Relaxed structures from a DFT study of an O vacancy holding one H in amorphous In-Ga-Zn oxide (In:Ga:Zn = 1:3:2)

They can include metastable forms and reference structures, such as a clean host or a free molecule. Learned potentials proposed many of the starting structures, and made any amorphous part.

A periodic cell (Ga36HIn12O95Zn24, charge +1), relaxed in r2SCAN:
168
Lattice="12.8426 0 0 0 12.8426 0 0 0 12.8426" pbc="T T T"
O 8.062 11.721 0.014
O 4.007 8.54 0.135
O 7.114 1.412 0.336
Ga 6.032 2.9 0.333
Zn 10.268 7.961 0.275
O 6.318 9.8 0.384
In 8.956 2.567 0.462
In 2.531 3.406 0.464
In 3.644 6.5 0.536
Ga 9.815 11.835 0.541
O 7.381 4.126 0.616
Zn 0.122 6.091 0.561
O 0.817 12.192 0.567
Zn 12.166 2.97 0.799
O 10.494 3.87 0.908
O 1.694 7.131 0.959
O 9.905 9.868 0.985
In 4.399 10.446 1.204
O 2.117 1.536 1.28
O 4.501 3.006 1.316
O 0.754 4.282 1.299
In 7.435 6.164 1.319
O 11.283 6.662 1.346
Ga 7.023 12.673 1.275
Zn 1.172 8.814 1.606
Zn 7.771 9.602 1.672
O 5.26 12.489 1.817
Zn 3.987 1.136 1.984
O 10.858 12.069 2.022
Ga 10.514 5.214 2.208
Ga 1.084 11.464 2.224
O 4.206 5.715 2.317
O 7.164 7.897 2.395
O 2.556 10.292 2.379
O 9 1.572 2.453
O 12.784 9.992 2.549
Ga 11.014 10.239 2.458
O 7.771 11.524 2.583
O 11.937 2.032 2.725
O 8.806 5.49 2.78
Zn 1.038 1.697 2.869
Ga 10.629 0.801 2.959
Zn 5.179 4.057 2.977
Zn 0.633 4.926 3.155
O 5.099 9.781 3.189
O 6.349 2.455 3.329
Zn 6.001 11.447 3.638
O 1.2 12.701 3.568
O 3.479 1.754 3.829
O 11.539 4.815 3.754
Ga 3.31 6.175 3.84
O 1.504 6.507 3.804
Zn 5.921 7.996 3.826
Ga 8.098 2.22 3.942
O 10.094 9.974 3.994
O 1.114 3.249 4.081
O 6.323 5.288 4.226
Zn 8.934 11.586 4.317
In 3.371 9.809 4.421
Ga 8.155 5.198 4.525
O 10.245 0.184 4.618
Zn 12.014 3.048 4.56
O 3.765 4.514 4.587
O 4.447 12.305 4.577
Ga 2.644 0.16 4.687
O 4.022 7.64 4.707
In 5.422 1.318 4.866
O 8.939 3.55 4.886
O 11.845 7.56 4.946
Ga 0.828 7.634 5.127
Ga 2.648 3.093 5.179
O 1.446 9.351 5.152
O 7.234 11.448 5.24
Zn 11.01 5.862 5.385
Ga 10.853 9.031 5.366
O 7.515 1.37 5.538
O 6.927 8.337 5.479
O 9.133 6.346 5.603
Ga 5.37 4.654 5.765
O 2.471 11.519 5.879
O 2.244 1.378 6.026
O 4.697 10.047 6.145
Ga 6.535 9.979 6.135
O 4.867 2.855 6.212
Zn 11.12 0.336 6.345
O 11.981 2.297 6.438
Ga 0.801 10.787 6.388
Ga 8.304 7.693 6.525
O 9.506 9.068 6.625
O 11.959 9.904 6.553
O 7.011 4.613 6.721
O 1.577 6.931 6.669
Zn 3.57 7.322 6.65
Zn 8.076 2.978 6.787
O 1.832 3.743 6.798
Ga 4.138 11.687 6.798
O 11.979 5.11 6.918
O 5.324 0.258 6.97
O 12.797 12.416 7.02
O 4.523 5.667 7.085
Ga 1.009 2.068 7.188
In 7.562 12.713 7.16
O 9.601 12.406 7.304
Ga 11.26 3.583 7.646
Zn 10.218 10.658 7.613
Ga 5.239 1.921 7.818
Ga 0.605 5.859 7.805
O 7.122 10.63 7.754
O 9.467 3.575 8.003
Zn 3.264 4.399 8.041
O 7.43 7.519 8.157
O 1.155 10.194 8.193
O 7.047 1.838 8.268
O 3.812 8.335 8.31
Zn 12.474 8.957 8.32
In 6.524 5.647 8.393
O 3.718 11.409 8.555
Ga 2.827 9.819 8.823
O 0.85 1.532 8.91
O 4.063 2.82 8.87
O 12.556 7.15 8.899
H 9.946 8.149 8.95
O 1.706 5.038 9.061
In 0.031 12.195 9.129
In 6.964 9.275 9.285
O 11.388 10.435 9.257
O 11.595 3.558 9.474
O 4.892 5.578 9.696
Ga 9.498 4.015 9.824
Ga 4.267 7.292 9.756
O 11.375 0.693 9.926
O 7.67 5.003 10.087
Ga 10.262 9.171 10.103
O 8.283 0.066 10.225
Ga 12.526 2.174 10.2
O 5.18 0.726 10.286
Zn 7.008 1.603 10.261
O 10.179 5.641 10.386
Ga 11.722 6.611 10.473
O 5.781 8.072 10.518
O 8.626 9.889 10.531
O 6.113 10.806 10.519
Ga 4.165 2.219 10.598
O 2.833 10.035 10.633
In 4.284 11.725 10.605
O 2.716 7.181 10.684
Ga 9.819 0.886 10.804
Ga 1.831 5.579 10.783
O 1.237 12.426 10.855
O 9.042 2.613 10.994
Zn 8.587 6.37 11.112
Ga 7.702 11.403 11.098
Zn 5.961 5.056 11.258
O 5.659 3.116 11.364
O 11.13 8.148 11.37
O 0.158 5.773 11.486
O 2.735 2.038 11.657
Zn 2.268 8.528 11.874
O 0.066 2.156 12.027
Ga 1.695 11.074 12.045
O 3.026 4.943 12.069
Ga 1.392 0.847 12.376
Ga 5.792 8.311 12.35
O 10.112 0.664 12.628
O 0.907 9.556 12.625
O 3.453 11.676 12.567
O 5.757 6.411 12.723
O 8.458 7.295 12.689

A periodic cell (Ga36HIn12O95Zn24, charge +1), relaxed in HSE06:
168
Lattice="12.8426 0 0 0 12.8426 0 0 0 12.8426" pbc="T T T"
O 8.052 11.712 0.011
O 4.001 8.53 0.142
Ga 6.032 2.898 0.339
Zn 10.283 7.961 0.284
O 7.117 1.417 0.364
O 6.298 9.792 0.38
In 8.95 2.573 0.478
In 2.532 3.405 0.453
In 3.642 6.498 0.548
O 7.373 4.127 0.628
Zn 0.136 6.086 0.552
Ga 9.795 11.834 0.559
O 0.847 12.194 0.564
Zn 12.168 2.975 0.801
O 10.488 3.861 0.927
O 1.7 7.135 0.954
O 9.918 9.878 0.988
In 4.392 10.44 1.202
O 2.113 1.549 1.27
O 4.497 3.012 1.31
O 0.763 4.279 1.297
In 7.444 6.169 1.306
O 11.294 6.65 1.347
Ga 6.999 12.659 1.258
Zn 1.176 8.827 1.58
Zn 7.75 9.598 1.668
O 5.244 12.483 1.803
Zn 3.984 1.149 1.989
O 10.839 12.078 2.033
Ga 10.514 5.215 2.211
Ga 1.099 11.464 2.218
O 4.203 5.723 2.323
O 7.151 7.888 2.384
O 2.561 10.286 2.377
O 9.006 1.598 2.471
O 12.788 10.007 2.53
Ga 11.022 10.255 2.457
O 7.757 11.526 2.57
O 11.942 2.024 2.737
O 8.804 5.501 2.774
Zn 1.046 1.697 2.868
Ga 10.622 0.811 2.965
Zn 5.164 4.056 2.99
Zn 0.627 4.924 3.158
O 5.086 9.783 3.186
O 6.334 2.45 3.336
Zn 5.988 11.448 3.634
O 1.225 12.7 3.553
O 3.472 1.763 3.833
O 11.531 4.817 3.761
Ga 3.31 6.17 3.848
O 1.508 6.501 3.81
Zn 5.921 8.003 3.826
Ga 8.079 2.225 3.946
O 10.11 9.975 3.991
O 1.113 3.252 4.082
O 6.32 5.276 4.253
Zn 8.935 11.582 4.301
In 3.369 9.794 4.419
Ga 8.153 5.204 4.511
O 10.243 0.183 4.616
Zn 12.023 3.048 4.558
O 3.763 4.512 4.594
O 4.453 12.33 4.571
Ga 2.649 0.161 4.686
O 4.014 7.638 4.708
In 5.412 1.331 4.868
O 8.907 3.555 4.889
O 11.85 7.564 4.956
Ga 0.832 7.634 5.123
Ga 2.639 3.091 5.178
O 1.454 9.349 5.151
O 7.235 11.443 5.231
Zn 11.006 5.872 5.396
Ga 10.861 9.036 5.364
O 7.498 1.369 5.534
O 6.933 8.349 5.477
O 9.119 6.34 5.607
Ga 5.368 4.654 5.785
O 2.473 11.52 5.874
O 2.229 1.374 6.016
Ga 6.528 9.984 6.127
O 4.695 10.062 6.123
O 4.864 2.852 6.212
Zn 11.111 0.333 6.346
O 11.981 2.3 6.445
Ga 0.808 10.789 6.396
Ga 8.304 7.7 6.52
O 11.965 9.907 6.545
O 9.518 9.059 6.621
O 1.567 6.927 6.664
Zn 3.558 7.304 6.657
Zn 8.076 2.984 6.794
O 1.833 3.724 6.801
O 6.987 4.597 6.764
Ga 4.134 11.688 6.797
O 11.976 5.109 6.929
O 5.314 0.257 6.966
O 12.786 12.402 7.036
O 4.509 5.657 7.093
In 7.555 12.705 7.126
Ga 1.004 2.061 7.185
O 9.584 12.396 7.294
Zn 10.222 10.657 7.611
Ga 11.262 3.582 7.652
O 7.107 10.63 7.744
Ga 5.242 1.919 7.806
Ga 0.599 5.868 7.81
O 9.474 3.561 8.016
Zn 3.258 4.379 8.044
O 7.428 7.527 8.151
O 1.166 10.187 8.185
O 7.041 1.804 8.261
O 3.811 8.335 8.305
Zn 12.478 8.966 8.314
In 6.547 5.657 8.411
O 3.732 11.4 8.553
Ga 2.833 9.818 8.814
O 0.835 1.527 8.904
O 4.079 2.805 8.877
O 12.556 7.158 8.896
H 9.965 8.153 8.943
O 1.708 5.05 9.058
In 0.019 12.204 9.136
In 6.97 9.282 9.276
O 11.391 10.439 9.256
O 11.598 3.546 9.474
O 4.921 5.599 9.694
Ga 4.275 7.299 9.749
Ga 9.516 4.009 9.833
O 11.374 0.687 9.948
O 7.683 5.011 10.098
Ga 10.274 9.179 10.105
Zn 6.989 1.551 10.241
Ga 12.524 2.166 10.2
O 8.301 0.071 10.255
O 5.166 0.711 10.328
O 10.198 5.639 10.368
Ga 11.728 6.62 10.467
O 5.775 8.1 10.511
O 8.631 9.89 10.507
O 6.133 10.814 10.502
Ga 4.164 2.212 10.605
O 2.837 10.04 10.618
In 4.3 11.701 10.6
O 2.728 7.182 10.674
Ga 9.827 0.9 10.834
Ga 1.838 5.591 10.779
O 1.22 12.425 10.853
O 9.078 2.627 11.021
Zn 8.619 6.37 11.11
Ga 7.717 11.397 11.092
Zn 5.967 5.049 11.256
O 5.646 3.114 11.378
O 11.126 8.149 11.367
O 0.166 5.789 11.475
O 2.723 2.047 11.649
Zn 2.287 8.536 11.863
O 0.059 2.151 12.025
Ga 1.703 11.08 12.034
O 3.012 4.957 12.082
Ga 5.773 8.307 12.344
Ga 1.386 0.852 12.37
O 3.466 11.648 12.549
O 0.917 9.562 12.604
O 10.096 0.658 12.651
O 5.758 6.419 12.721
O 8.484 7.276 12.697
